Relaxed surfaces of KP6Ga5Sn (P3m1)

Miller indices refer to the conventional cell with roughly a = 3.9 Å, c = 22.4 Å. A slab's termination, or an adsorbate's site, needn't be the most stable one. Unless it was free, the lattice is the bulk crystal's, which may come from another functional.

A (0001) slab (5 Ga, 1 K, 6 P and 1 Sn atoms), relaxed in r2SCAN with the first 7 atoms held:
13
Lattice="3.8764 0 0 -1.9382 3.3571 0 0 0 34.8155" pbc="T T F"
P 1.938 1.119 13.213
Ga 0 0 13.968
P 0 0 16.352
Ga 0 2.238 17.112
P 0 2.238 19.496
Ga 1.938 1.119 20.257
P 1.938 1.119 22.641
K 0 0 7.838
P 0 2.238 9.996
Ga 1.938 1.119 10.855
Ga 0 0 23.425
P 0 0 25.764
Sn 0 2.238 27.086

A (11-20) slab (30 Ga, 6 K, 36 P and 6 Sn atoms), relaxed in r2SCAN:
78
Lattice="6.7141 0 0 0 22.3804 0 0 0 25.251" pbc="T T F"
K 1.762 4.973 6.108
P 6.513 17.79 7.451
P 2.255 2.318 7.647
P 6.655 8.558 7.639
P 2.122 11.667 7.622
P 4.324 14.763 7.594
P 4.496 5.449 7.692
Sn 1.864 19.134 7.955
Ga 4.153 12.56 8.242
Ga 6.356 15.646 8.23
Ga 4.232 3.203 8.339
Ga 1.963 9.464 8.282
Ga 6.451 6.397 8.415
K 3.474 22.218 9.058
Ga 3.348 15.467 9.635
P 3.312 17.819 9.645
Sn 5.602 19.047 9.558
P 5.678 2.068 9.725
Ga 1.203 2.863 9.672
Ga 3.4 6.088 9.728
Ga 5.62 9.239 9.686
Ga 1.12 12.365 9.661
P 1.185 5.283 9.801
P 3.399 8.454 9.782
P 5.606 11.589 9.761
P 1.104 14.719 9.768
K 0.053 22.141 11.53
P 2.32 2.026 11.624
P 4.526 5.271 11.645
P 0.016 8.457 11.64
P 2.225 11.604 11.633
P 4.448 14.726 11.615
P 6.683 17.833 11.616
Ga 4.55 2.851 11.699
Ga 0.028 6.076 11.729
Ga 2.245 9.241 11.711
Ga 4.463 12.368 11.699
Ga 6.689 15.48 11.715
Sn 2.227 19.091 11.651
Ga 3.385 6.076 13.522
Ga 5.602 9.241 13.54
Ga 3.332 15.48 13.536
P 5.677 2.026 13.627
Ga 1.193 2.851 13.552
P 1.169 5.271 13.606
P 3.373 8.457 13.611
P 5.582 11.604 13.618
Ga 1.106 12.368 13.552
P 1.091 14.726 13.636
P 3.326 17.833 13.635
Sn 5.585 19.091 13.6
K 3.41 22.141 13.721
P 2.321 2.068 15.526
P 4.542 5.283 15.45
Ga 0.043 6.088 15.523
P 0.041 8.454 15.469
P 2.249 11.589 15.49
P 4.461 14.719 15.483
Ga 4.56 2.863 15.579
Ga 2.263 9.239 15.565
Ga 4.477 12.365 15.59
Ga 6.705 15.467 15.616
P 6.669 17.819 15.606
Sn 2.245 19.047 15.693
K 0.117 22.218 16.193
Ga 3.094 6.397 16.836
Ga 0.875 3.203 16.912
Ga 5.32 9.464 16.969
Ga 0.796 12.56 17.009
Ga 2.999 15.646 17.021
Sn 5.221 19.134 17.296
P 5.613 2.318 17.604
P 1.139 5.449 17.559
P 3.298 8.558 17.612
P 5.479 11.667 17.629
P 0.967 14.763 17.657
P 3.156 17.79 17.8
K 5.119 4.973 19.143

A (0001) slab (10 Ga, 2 K, 12 P and 2 Sn atoms), relaxed in r2SCAN with the first 18 atoms held:
26
Lattice="3.8764 0 0 0 6.7141 0 0 0 37.9404" pbc="T T F"
P 1.938 1.119 13.213
P 0 4.476 13.213
Ga 0 0 13.968
Ga 1.938 3.357 13.968
P 0 0 16.352
P 1.938 3.357 16.352
Ga 0 2.238 17.112
Ga 1.938 5.595 17.112
P 0 2.238 19.496
P 1.938 5.595 19.496
Ga 1.938 1.119 20.257
Ga 0 4.476 20.257
P 1.938 1.119 22.641
P 0 4.476 22.641
Ga 0 0 23.395
Ga 1.938 3.357 23.395
P 0 0 25.77
P 1.938 3.357 25.77
K 0 6.659 7.918
P 0 2.251 9.94
P 1.938 5.582 10.016
Ga 1.938 1.146 10.829
Ga 0 4.449 10.826
Sn 0 2.227 27.005
Sn 1.938 5.61 27.062
K 1.938 3.308 29.797

A (11-22) slab (30 Ga, 6 K, 36 P and 6 Sn atoms), relaxed in r2SCAN with the first 32 atoms held:
78
Lattice="6.7141 0 0 0 22.7136 0 0 0 28.0161" pbc="T T F"
Ga 4.476 2.388 11.742
P 1.119 14.35 11.847
Ga 3.357 15.092 11.976
P 4.476 4.728 12.148
Ga 0 5.472 12.277
P 3.357 17.432 12.381
Sn 5.595 18.679 12.597
P 0 7.822 12.684
Ga 2.238 8.571 12.813
K 3.357 21.758 13.13
P 2.238 10.92 13.22
Ga 4.476 11.669 13.35
P 5.595 1.232 13.509
Ga 1.119 2.057 13.652
P 4.476 14.019 13.757
Ga 0 14.762 13.886
P 1.119 4.398 14.058
Ga 3.357 5.142 14.186
P 0 17.102 14.291
Sn 2.238 18.349 14.507
P 3.357 7.491 14.593
Ga 5.595 8.24 14.723
K 0 21.428 15.04
P 5.595 10.589 15.13
Ga 1.119 11.338 15.26
P 2.238 0.902 15.419
Ga 4.476 1.726 15.562
P 1.119 13.688 15.667
Ga 3.357 14.431 15.795
P 4.476 4.067 15.967
Ga 0 4.811 16.096
P 3.357 16.771 16.201
P 2.21 2.447 7.75
P 4.405 5.589 8.208
Ga 4.186 3.301 8.495
P 6.63 8.621 8.731
K 3.363 22.465 8.669
Ga 6.449 6.317 8.972
P 2.134 11.703 9.265
Ga 1.95 9.396 9.483
P 5.595 1.877 9.675
Ga 1.122 2.706 9.803
P 4.32 14.796 9.822
Ga 4.166 12.485 10.022
P 1.158 5.048 10.271
Ga 3.387 5.833 10.335
P 6.54 17.884 10.284
Ga 6.349 15.594 10.562
P 3.394 8.156 10.798
Ga 5.632 8.918 10.859
Sn 2.03 18.977 10.851
K 6.699 22.065 11.07
P 5.624 11.242 11.326
Ga 1.142 12.015 11.395
P 2.243 1.539 11.586
Sn 5.588 18.035 16.438
P 0.027 7.152 16.481
Ga 2.264 7.904 16.671
Ga 0.797 1.757 17.043
P 2.266 10.248 17.019
K 3.323 21.107 17.098
Ga 4.5 11.004 17.212
P 5.578 0.568 17.397
Ga 3.034 4.809 17.609
P 4.494 13.355 17.561
Ga 0.024 14.092 17.75
P 0.986 3.836 18.047
Ga 5.292 7.876 18.133
P 6.697 16.43 18.157
Sn 2.248 17.674 18.409
P 3.247 6.903 18.588
Ga 0.809 10.964 18.669
P 5.485 9.977 19.112
Ga 3.02 14.063 19.204
K 6.45 21.06 19.485
P 0.989 13.063 19.653
Sn 5.244 17.51 19.966
P 3.177 16.105 20.278

A (11-21) slab (30 Ga, 6 K, 36 P and 6 Sn atoms), relaxed in r2SCAN with the first 29 atoms held:
78
Lattice="6.7141 0 0 3.3571 22.4642 0 0 0 26.9542" pbc="T T F"
K 3.357 22.167 11.45
P 2.238 1.915 11.642
Ga 4.476 2.749 11.714
P 4.476 5.115 11.919
Ga 6.714 5.868 11.984
P 6.714 8.243 12.19
Ga 2.238 9 12.256
P 2.238 11.375 12.461
Ga 4.476 12.133 12.527
P 4.476 14.509 12.733
Ga 6.714 15.26 12.798
P 6.714 17.626 13.003
Sn 8.952 18.887 13.112
K 6.714 22 13.381
P 5.595 1.748 13.573
Ga 1.119 2.581 13.645
P 1.119 4.948 13.85
Ga 3.357 5.7 13.915
P 3.357 8.076 14.121
Ga 5.595 8.833 14.187
P 5.595 11.208 14.392
Ga 7.833 11.966 14.458
P 7.833 14.342 14.664
Ga 3.357 15.093 14.729
P 3.357 17.459 14.934
Sn 5.595 18.719 15.043
K 3.357 21.833 15.312
P 2.238 1.581 15.504
Ga 4.476 2.414 15.576
P 2.216 2.49 7.752
P 4.405 5.639 7.922
P 6.624 8.704 8.182
Ga 4.197 3.387 8.425
P 2.126 11.808 8.452
Ga 6.447 6.43 8.619
P 4.337 14.909 8.712
K 6.776 22.282 8.74
Ga 1.943 9.531 8.867
P 6.573 17.962 8.851
Ga 4.163 12.633 9.134
Ga 6.376 15.732 9.389
Sn 8.686 19.195 9.462
P 5.596 2.057 9.711
Ga 1.111 2.908 9.769
P 1.157 5.283 10.022
Ga 3.389 6.062 10.02
P 3.393 8.415 10.283
Ga 5.631 9.177 10.28
P 5.624 11.53 10.55
Ga 7.858 12.305 10.552
P 7.85 14.663 10.821
Ga 3.384 15.414 10.818
P 3.372 17.771 11.044
Sn 5.66 19.024 11.054
P 4.509 4.771 15.771
Ga 6.743 5.541 15.881
P 6.746 7.905 16.036
Ga 2.269 8.665 16.159
P 2.266 11.032 16.307
Ga 4.499 11.805 16.431
P 4.491 14.18 16.585
Ga 6.737 14.93 16.707
P 6.702 17.301 16.904
Ga 0.799 2.562 17.059
Sn 9.006 18.52 17.088
Ga 3.063 5.644 17.345
K 6.659 21.733 17.337
P 5.582 1.401 17.507
Ga 5.294 8.765 17.618
P 1.015 4.716 17.888
Ga 7.521 11.888 17.886
P 3.255 7.818 18.147
Ga 3.018 15.012 18.175
P 5.482 10.943 18.414
P 7.695 14.062 18.694
Sn 5.301 18.476 18.685
P 3.198 17.13 19.089
K 9.798 21.533 19.503

A (0001) slab (15 Ga, 3 K, 18 P and 3 Sn atoms), relaxed in r2SCAN with the first 27 atoms held:
39
Lattice="6.7141 0 0 3.3571 5.8146 0 0 0 37.9404" pbc="T T F"
P 4.476 0 13.213
P 1.119 1.938 13.213
P 4.476 3.876 13.213
Ga 0 0 13.968
Ga 3.357 1.938 13.968
Ga 6.714 3.876 13.968
P 0 0 16.352
P 3.357 1.938 16.352
P 6.714 3.876 16.352
Ga 2.238 0 17.112
Ga 5.595 1.938 17.112
Ga 2.238 3.876 17.112
P 2.238 0 19.496
P 5.595 1.938 19.496
P 2.238 3.876 19.496
Ga 4.476 0 20.257
Ga 1.119 1.938 20.257
Ga 4.476 3.876 20.257
P 4.476 0 22.641
P 1.119 1.938 22.641
P 4.476 3.876 22.641
Ga 0 0 23.395
Ga 3.357 1.938 23.395
Ga 6.714 3.876 23.395
P 0 0 25.77
P 3.357 1.938 25.77
P 6.714 3.876 25.77
K 0 0 7.966
K 3.357 1.938 7.966
P 5.608 1.961 10.01
P 8.925 3.876 10.01
P 5.608 5.791 10.01
Ga 4.483 0.012 10.836
Ga 1.126 1.926 10.836
Ga 4.462 3.876 10.836
Sn 2.226 0.02 27.036
Sn 5.583 1.918 27.036
Sn 2.261 3.876 27.036
K 6.714 3.876 29.636
